Relaxed surfaces of PbBi2Te4 (R-3m)

Miller indices refer to the conventional cell with roughly a = 4.4 Å, c = 42.7 Å. A slab's termination, or an adsorbate's site, needn't be the most stable one. Unless it was free, the lattice is the bulk crystal's, which may come from another functional.

A (0001) slab (2 Bi, 1 Pb and 4 Te atoms), relaxed in r2SCAN+rVV10:
7
Lattice="4.4448 0 0 -2.2224 3.8493 0 0 0 25.7504" pbc="T T F"
Te 0 0 7.247
Bi 0 2.566 8.899
Te 2.222 1.283 10.94
Pb 0 0 12.875
Te 0 2.566 14.81
Bi 2.222 1.283 16.851
Te 0 0 18.503
